Relaxed surfaces of WSiZr (P4/nmm)

Miller indices refer to the conventional cell with roughly a = 3.8 Å, c = 7.2 Å. A slab's termination, or an adsorbate's site, needn't be the most stable one. Unless it was free, the lattice is the bulk crystal's, which may come from another functional.

A (001) slab (4 Si, 4 W and 4 Zr atoms), relaxed in r2SCAN:
12
Lattice="3.7728 0 0 0 3.7728 0 0 0 27.4012" pbc="T T F"
Zr 2.83 2.83 7.635
Si 0.943 0.943 8.15
W 2.83 0.943 10.066
W 0.943 2.83 10.066
Si 2.83 2.83 11.919
Zr 0.943 0.943 12.674
Zr 2.83 2.83 14.727
Si 0.943 0.943 15.482
W 2.83 0.943 17.335
W 0.943 2.83 17.335
Si 2.83 2.83 19.251
Zr 0.943 0.943 19.766
